Relaxed surfaces of Li2Ti3Sb3 (P63/mcm)

Miller indices refer to the conventional cell with roughly a = 8.1 Å, c = 5.6 Å. A slab's termination, or an adsorbate's site, needn't be the most stable one. Unless it was free, the lattice is the bulk crystal's, which may come from another functional.

A (10-10) slab (16 Li, 24 Sb and 24 Ti atoms), relaxed in r2SCAN with the first 24 atoms held:
64
Lattice="7.9942 0 0 0 11.0192 0 0 0 27.0555" pbc="T T F"
Ti 4.927 1.413 11.677
Ti 3.067 4.097 11.677
Ti 4.927 6.922 11.677
Ti 3.067 9.607 11.677
Li 0 0 12.374
Li 0 2.755 12.374
Li 0 5.51 12.374
Li 0 8.264 12.374
Sb 2.429 1.384 12.782
Sb 5.565 4.126 12.782
Sb 2.429 6.894 12.782
Sb 5.565 9.635 12.782
Sb 6.426 1.384 14.273
Sb 1.568 4.126 14.273
Sb 6.426 6.894 14.273
Sb 1.568 9.635 14.273
Li 3.997 0 14.682
Li 3.997 2.755 14.682
Li 3.997 5.51 14.682
Li 3.997 8.264 14.682
Ti 0.93 1.413 15.378
Ti 7.064 4.097 15.378
Ti 0.93 6.922 15.378
Ti 7.064 9.607 15.378
Sb 2.433 1.375 7.374
Sb 5.562 4.135 7.374
Sb 2.433 6.884 7.374
Sb 5.562 9.644 7.374
Li 0 0 7.769
Li 0 2.755 7.768
Li 0 5.51 7.769
Li 0 8.264 7.768
Ti 4.697 1.522 8.896
Ti 3.297 3.987 8.896
Ti 4.697 7.032 8.896
Ti 3.297 9.497 8.896
Ti 1.981 1.33 10.08
Sb 7.146 1.395 10.087
Sb 0.848 4.115 10.087
Ti 6.013 4.179 10.08
Ti 1.981 6.84 10.08
Sb 7.146 6.904 10.087
Sb 0.848 9.624 10.087
Ti 6.013 9.689 10.08
Ti 5.978 1.33 16.976
Sb 3.149 1.395 16.969
Sb 4.845 4.115 16.969
Ti 2.016 4.179 16.976
Ti 5.978 6.84 16.976
Sb 3.149 6.904 16.969
Sb 4.845 9.624 16.969
Ti 2.016 9.689 16.976
Ti 0.7 1.522 18.16
Ti 7.295 3.987 18.16
Ti 0.7 7.032 18.16
Ti 7.295 9.497 18.16
Li 3.997 0 19.287
Li 3.997 2.755 19.287
Li 3.997 5.51 19.287
Li 3.997 8.264 19.287
Sb 6.43 1.375 19.682
Sb 1.565 4.135 19.682
Sb 6.43 6.884 19.682
Sb 1.565 9.644 19.682

A (0001) slab (8 Li, 12 Sb and 12 Ti atoms), relaxed in r2SCAN:
32
Lattice="7.9942 0 0 -3.9971 6.9232 0 0 0 25.7192" pbc="T T F"
Li 0 4.615 7.303
Sb 3.11 0.021 8.493
Sb 6.422 2.683 8.493
Sb 2.46 4.22 8.493
Ti 0.907 1.583 9.044
Ti -3.079 5.346 9.044
Ti 2.172 6.917 9.044
Li 3.997 2.308 9.831
Li 0 4.615 10.024
Ti -0.968 1.691 11.354
Ti 3.016 5.239 11.354
Ti -2.049 6.916 11.354
Sb 4.855 0.011 11.497
Sb 1.579 2.713 11.497
Sb 5.557 4.199 11.497
Li 3.997 2.308 12.837
Li 0 4.615 12.885
Sb -1.56 2.724 14.225
Sb 2.418 4.21 14.225
Sb -0.858 6.912 14.225
Ti 6.046 0.008 14.368
Ti 0.981 1.684 14.368
Ti 4.965 5.232 14.368
Li 3.997 2.308 15.698
Li 0 4.615 15.891
Ti 1.825 0.006 16.678
Ti 7.077 1.578 16.678
Ti 3.09 5.34 16.678
Sb 1.537 2.703 17.229
Sb -2.424 4.241 17.229
Sb 0.888 6.903 17.229
Li 3.997 2.308 18.42

A (10-11) slab (24 Li, 36 Sb and 36 Ti atoms), relaxed in r2SCAN with the first 40 atoms held:
96
Lattice="7.9942 0 0 0 17.6959 0 0 0 28.85" pbc="T T F"
Sb 2.429 1.001 11.661
Sb 6.426 9.849 11.661
Ti 7.064 4.721 12.167
Ti 3.067 13.569 12.167
Ti 4.927 0.154 12.371
Ti 0.93 9.002 12.371
Sb 1.568 3.874 12.878
Sb 5.565 12.722 12.878
Li 0 1.535 12.988
Li 3.997 10.383 12.988
Sb 3.136 7.723 13.352
Ti 6.134 7.741 13.375
Ti 2.137 16.589 13.375
Sb 7.133 16.571 13.352
Li 3.997 5.056 13.706
Li 0 13.904 13.706
Sb 5.565 2.708 13.806
Sb 1.568 11.556 13.806
Ti 0.93 6.48 14.378
Ti 4.927 15.328 14.378
Ti 3.067 1.826 14.472
Ti 7.064 10.673 14.472
Sb 6.426 5.598 15.044
Sb 2.429 14.446 15.044
Li 0 3.25 15.143
Li 3.997 12.098 15.143
Sb 0.861 0.583 15.498
Ti 5.858 0.565 15.475
Ti 1.861 9.413 15.475
Sb 4.858 9.431 15.498
Li 3.997 6.771 15.862
Li 0 15.619 15.862
Sb 2.429 4.432 15.972
Sb 6.426 13.279 15.972
Ti 7.064 8.152 16.479
Ti 3.067 17 16.479
Ti 4.927 3.585 16.683
Ti 0.93 12.433 16.683
Sb 1.568 7.305 17.189
Sb 5.565 16.153 17.189
Sb 6.429 6.717 7.767
Sb 2.432 15.565 7.767
Li 3.732 6.705 8.272
Li 7.729 15.553 8.272
Sb 2.993 4.108 8.786
Ti 0.558 5.458 8.829
Sb 6.99 12.956 8.786
Ti 4.555 14.306 8.829
Li 3.851 1.383 9.226
Li 7.849 10.231 9.226
Ti 5.85 4.53 9.254
Ti 1.853 13.378 9.254
Sb 1.598 8.042 9.469
Sb 5.595 16.89 9.469
Ti 0.833 3.29 10.312
Ti 4.83 12.137 10.312
Sb 6.374 2.153 10.585
Sb 2.377 11.001 10.585
Ti 7.313 7.012 10.717
Li 4.042 8.665 10.74
Ti 3.316 15.86 10.717
Li 0.045 17.513 10.74
Ti 2.049 6.047 11.285
Sb 4.808 6.017 11.269
Sb 0.81 14.865 11.269
Ti 6.046 14.895 11.285
Li 3.973 3.308 11.472
Li 7.97 12.156 11.472
Li 0.025 4.998 17.378
Li 4.022 13.846 17.378
Ti 1.948 2.259 17.565
Sb 7.184 2.289 17.581
Sb 3.187 11.137 17.581
Ti 5.946 11.107 17.565
Ti 4.678 1.294 18.133
Li 3.953 8.489 18.11
Ti 0.681 10.142 18.133
Li 7.95 17.337 18.11
Sb 5.617 6.153 18.265
Sb 1.62 15.001 18.265
Ti 3.164 5.016 18.538
Ti 7.162 13.864 18.538
Sb 2.399 0.263 19.381
Sb 6.397 9.111 19.381
Ti 6.141 3.776 19.596
Li 0.146 6.923 19.624
Ti 2.144 12.624 19.596
Li 4.143 15.771 19.624
Ti 3.439 2.848 20.021
Ti 7.436 11.696 20.021
Sb 1.004 4.198 20.064
Sb 5.001 13.046 20.064
Li 0.265 1.6 20.578
Li 4.262 10.448 20.578
Sb 5.563 1.589 21.083
Sb 1.565 10.437 21.083

A (21-30) slab (32 Li, 48 Sb and 48 Ti atoms), relaxed in r2SCAN with the first 68 atoms held:
128
Lattice="11.0192 0 0 0 21.1508 0 0 0 28.7099" pbc="T T F"
Ti 1.413 0.104 11.648
Ti 6.922 0.104 11.648
Ti 4.097 10.471 11.829
Ti 9.607 10.471 11.829
Sb 1.384 6.101 12.02
Sb 6.894 6.101 12.02
Li 0 13.597 12.174
Li 2.755 13.597 12.174
Li 5.51 13.597 12.174
Li 8.264 13.597 12.174
Ti 4.097 1.862 12.257
Ti 9.607 1.862 12.257
Ti 4.097 7.307 12.438
Ti 9.607 7.307 12.438
Sb 4.126 20.291 12.483
Sb 9.635 20.291 12.483
Sb 4.126 16.026 12.583
Sb 9.635 16.026 12.583
Sb 1.384 2.103 13.51
Sb 6.894 2.103 13.51
Sb 1.384 18.989 13.61
Sb 6.894 18.989 13.61
Ti 1.413 10.823 13.656
Ti 6.922 10.823 13.656
Ti 1.413 16.267 13.836
Ti 6.922 16.267 13.836
Li 0 4.532 13.919
Li 2.755 4.532 13.919
Li 5.51 4.532 13.919
Li 8.264 4.532 13.919
Sb 4.126 12.028 14.073
Sb 9.635 12.028 14.073
Ti 1.413 7.658 14.265
Ti 6.922 7.658 14.265
Ti 4.097 18.025 14.445
Ti 9.607 18.025 14.445
Sb 1.384 13.655 14.637
Sb 6.894 13.655 14.637
Li 0 0 14.791
Li 2.755 0 14.791
Li 5.51 0 14.791
Li 8.264 0 14.791
Ti 4.097 9.416 14.874
Ti 9.607 9.416 14.874
Sb 4.126 6.694 15.1
Sb 9.635 6.694 15.1
Ti 4.097 14.86 15.054
Ti 9.607 14.86 15.054
Sb 4.126 2.429 15.2
Sb 9.635 2.429 15.2
Sb 1.384 9.657 16.126
Sb 6.894 9.657 16.126
Sb 1.384 5.392 16.227
Sb 6.894 5.392 16.227
Ti 1.413 18.377 16.272
Ti 6.922 18.377 16.272
Ti 1.413 2.67 16.453
Ti 6.922 2.67 16.453
Li 0 12.086 16.536
Li 2.755 12.086 16.536
Li 5.51 12.086 16.536
Li 8.264 12.086 16.536
Sb 4.126 19.582 16.69
Sb 9.635 19.582 16.69
Ti 1.413 15.212 16.881
Ti 6.922 15.212 16.881
Ti 4.097 4.428 17.062
Ti 9.607 4.428 17.062
Sb 4.348 0.868 7.418
Sb 9.858 0.868 7.418
Sb 1.499 3.729 8.43
Sb 7.009 3.729 8.43
Ti 1.776 0.996 8.776
Ti 7.285 0.996 8.776
Sb 1.41 19.519 9.407
Sb 6.92 19.519 9.407
Li 0.044 5.951 9.529
Li 5.553 5.951 9.529
Ti 4.326 2.554 9.564
Ti 9.836 2.554 9.564
Li 2.795 6.074 9.583
Li 8.304 6.074 9.583
Ti 4.139 20.753 9.778
Ti 9.648 20.753 9.778
Sb 4.296 8.48 9.935
Sb 9.806 8.48 9.935
Sb 1.407 11.499 10.939
Sb 6.917 11.499 10.939
Ti 1.374 3.362 11.109
Ti 6.884 3.362 11.109
Li 0.017 18.091 11.332
Li 2.757 18.091 11.346
Li 5.527 18.091 11.332
Li 8.267 18.091 11.346
Ti 1.697 8.815 11.412
Ti 7.206 8.815 11.412
Sb 4.134 4.503 11.483
Sb 9.643 4.503 11.483
Sb 1.376 0.03 17.227
Sb 6.885 0.03 17.227
Ti 3.813 16.868 17.298
Ti 9.323 16.868 17.298
Li 2.752 7.592 17.363
Li 5.493 7.592 17.378
Li 8.262 7.592 17.363
Li 11.002 7.592 17.378
Ti 4.135 1.17 17.601
Ti 9.645 1.17 17.601
Sb 4.102 14.184 17.771
Sb 9.612 14.184 17.771
Sb 1.213 17.203 18.775
Sb 6.723 17.203 18.775
Ti 1.371 4.931 18.932
Ti 6.88 4.931 18.932
Ti 1.183 1.978 19.146
Ti 6.693 1.978 19.146
Li 2.715 19.609 19.126
Li 8.225 19.609 19.126
Li 5.466 19.732 19.181
Li 10.975 19.732 19.181
Sb 4.099 6.164 19.303
Sb 9.609 6.164 19.303
Ti 3.734 3.537 19.934
Ti 9.243 3.537 19.934
Sb 4.01 0.804 20.28
Sb 9.52 0.804 20.28
Sb 1.161 3.664 21.291
Sb 6.671 3.664 21.291
